Relaxed surfaces of GeY3LiCaS4 (Cm)

Miller indices refer to the conventional cell with roughly a = 12.6 Å, b = 5.6 Å, c = 8.9 Å, beta = 135.3°. A slab's termination, or an adsorbate's site, needn't be the most stable one. Unless it was free, the lattice is the bulk crystal's, which may come from another functional.

A (010) slab (4 Ca, 4 Ge, 4 Li, 16 S and 12 Y atoms), relaxed in r2SCAN:
40
Lattice="8.912 0 0 0.001 8.9841 0 0 0 23.7295" pbc="T T F"
Ge 0.024 0 7.519
S 5.276 1.792 7.503
S 1.78 3.453 7.622
Ca 6.223 8.014 7.623
Y 8.009 2.584 7.726
S 6.996 5.187 7.663
S 3.569 7.128 7.703
Y 2.648 0.818 7.785
Y 4.378 4.384 7.812
Li 1.029 6.516 7.94
S 7.985 2.64 10.447
Y 7.096 5.305 10.411
S 6.203 7.943 10.443
Y 8.851 8.852 10.359
S 2.658 0.735 10.482
Li 5.295 1.896 10.488
Ca 1.736 3.544 10.464
Ge 4.45 4.434 10.528
S 0.837 6.241 10.476
Y 3.537 7.045 10.472
S 7.114 5.227 13.248
Li 0.84 6.388 13.242
Ge 8.906 8.926 13.202
Y 2.639 0.813 13.319
S 5.293 1.749 13.254
Y 7.993 2.552 13.257
S 1.747 3.451 13.287
S 3.53 7.132 13.282
Ca 6.192 8.036 13.266
Y 4.394 4.36 13.37
Li 5.485 2.023 15.789
Y 7.105 5.31 15.945
Y 8.834 8.876 15.917
S 8.024 2.636 16.027
Y 3.554 7.076 16.004
S 2.54 0.695 16.066
Ca 1.766 3.522 16.106
S 6.237 7.945 16.107
Ge 4.48 4.492 16.211
S 0.82 6.284 16.227

A (40-1) slab (4 Ca, 4 Ge, 4 Li, 16 S and 12 Y atoms), relaxed in r2SCAN with the first 20 atoms held:
40
Lattice="5.6196 0 0 2.8098 14.1934 0 0 0 23.8518" pbc="T T F"
S 5.62 0.076 10.48
S 2.81 2.926 10.487
Y 5.62 2.857 10.506
Y 2.81 5.737 10.471
S 5.62 5.652 10.509
Ge 2.81 8.49 10.547
Y 5.62 8.558 10.474
S 5.62 11.32 10.491
Ca 5.62 14.167 10.499
Li 2.81 11.172 10.561
Y 5.62 0.028 13.294
S 5.62 2.79 13.312
Ca 5.62 5.637 13.319
S 2.81 5.739 13.3
Y 2.81 8.521 13.327
S 5.62 8.59 13.308
S 2.81 11.316 13.33
Y 5.62 11.401 13.291
Li 2.81 2.642 13.381
Ge 5.62 14.154 13.368
S 2.81 11.44 7.515
Ge 5.62 2.747 7.618
S 5.62 8.736 7.647
Ca 2.81 8.426 7.661
S 5.62 14.092 7.661
Y 5.62 0.018 7.815
Y 2.81 2.947 7.753
S 2.81 5.622 7.75
Y 5.62 11.355 7.873
Li 5.62 5.397 7.951
Li 5.62 8.213 15.931
Y 5.62 2.867 16.008
S 2.81 8.451 16.025
Y 2.81 0.006 16.055
Y 2.81 5.676 16.051
Ca 2.81 11.192 16.143
S 5.62 11.46 16.092
S 2.81 2.742 16.221
S 2.81 14.181 16.185
Ge 5.62 5.57 16.302

A (20-3) slab (4 Ca, 4 Ge, 4 Li, 16 S and 12 Y atoms), relaxed in r2SCAN with the first 20 atoms held:
40
Lattice="5.6196 0 0 2.8098 14.1031 0 0 0 24.0857" pbc="T T F"
Li 2.81 5.658 10.489
Ca 2.81 0.079 10.645
S 2.81 2.889 10.646
S 5.62 5.727 10.636
Ge 5.62 11.313 10.646
S 5.62 0.098 10.747
Y 5.62 2.928 10.731
Y 5.62 8.534 10.69
Y 2.81 11.387 10.713
S 2.81 8.553 10.758
Li 5.62 11.313 13.327
Y 5.62 0.086 13.528
Ge 5.62 2.865 13.484
Ca 5.62 5.734 13.483
S 5.62 8.544 13.485
S 2.81 11.383 13.475
S 2.81 0.105 13.597
Y 2.81 2.939 13.551
S 2.81 5.754 13.585
Y 2.81 8.583 13.569
Ge 2.81 5.599 7.514
S 2.81 0.066 7.822
S 2.81 11.359 7.838
Y 2.81 2.828 7.944
Y 5.62 5.663 7.905
Ca 2.81 8.513 7.859
S 5.62 8.559 7.92
S 5.62 2.858 7.985
Y 5.62 11.444 7.954
Li 2.81 14.056 8.098
Li 5.62 2.859 16.068
Y 2.81 0.108 16.233
S 5.62 0.084 16.318
S 2.81 2.854 16.341
Y 2.81 5.688 16.259
Y 5.62 8.573 16.26
Ca 2.81 11.393 16.273
S 5.62 5.798 16.409
Ge 2.81 8.494 16.399
S 5.62 11.51 16.52

A (100) slab (3 Ca, 3 Ge, 3 Li, 12 S and 9 Y atoms), relaxed in r2SCAN with the first 10 atoms held:
30
Lattice="5.6196 0 0 0 8.9841 0 0 0 27.8016" pbc="T T F"
S 2.81 6.33 12.116
Y 0 6.423 12.106
Ge 0 0.028 13.043
Y 2.81 0.115 12.995
Li 0 2.57 13.898
S 2.81 2.732 13.879
Ca 2.81 5.433 14.779
S 0 5.536 14.793
Y 0 8.168 15.692
S 2.81 8.24 15.696
S 0 1.945 7.614
Y 2.81 2.013 7.824
Ge 2.81 4.571 8.51
Y 0 4.593 8.661
S 0 7.138 9.513
Li 2.81 6.927 9.665
Ca 0 0.825 10.199
S 2.81 1.038 10.315
Y 2.81 3.707 11.209
S 0 3.711 11.268
Y 2.81 1.94 16.509
S 0 1.856 16.576
Ge 2.81 4.549 17.587
Y 0 4.67 17.572
Li 2.81 7.278 18.071
S 0 7.272 18.263
Ca 0 0.839 19.16
S 2.81 0.915 19.174
Y 2.81 3.381 19.992
S 0 3.462 20.215
